Relaxed crystal structures

Pd5CuBi2 (Pmma), relaxed in r2SCAN:
{"group": "Pmma", "cell": {"a": 9.408, "b": 5.904, "c": 4.914}, "sites": [["Pd", "2e", 0.25, 0, 0.1296], ["Pd", "4g", 0, 0.2564, 0], ["Pd", "4k", 0.25, 0.256, 0.636], ["Cu", "2d", 0, 0.5, 0.5], ["Bi", "2c", 0, 0, 0.5], ["Bi", "2f", 0.25, 0.5, 0.1309]]}

La4Cu3Bi8 (P-4m2), relaxed in r2SCAN:
{"group": "P-4m2", "cell": {"a": 4.586, "c": 20.241}, "sites": [["La", "2g", 0, 0.5, 0.1205], ["La", "2g", 0, 0.5, 0.6133], ["Cu", "1a", 0, 0, 0], ["Cu", "1b", 0.5, 0.5, 0], ["Cu", "1c", 0.5, 0.5, 0.5], ["Bi", "2e", 0, 0, 0.2519], ["Bi", "2f", 0.5, 0.5, 0.2533], ["Bi", "2g", 0, 0.5, 0.4315], ["Bi", "2g", 0, 0.5, 0.9249]]}

La4Cu3Bi8 (P-42m), relaxed in r2SCAN:
{"group": "P-42m", "cell": {"a": 6.512, "c": 10.051}, "sites": [["La", "4n", 0.252, 0.252, 0.234], ["Cu", "1d", 0.5, 0.5, 0], ["Cu", "2e", 0.5, 0, 0], ["Bi", "4n", 0.2476, 0.2476, 0.8583], ["Bi", "1b", 0.5, 0.5, 0.5], ["Bi", "1c", 0, 0, 0.5], ["Bi", "2f", 0.5, 0, 0.5]]}
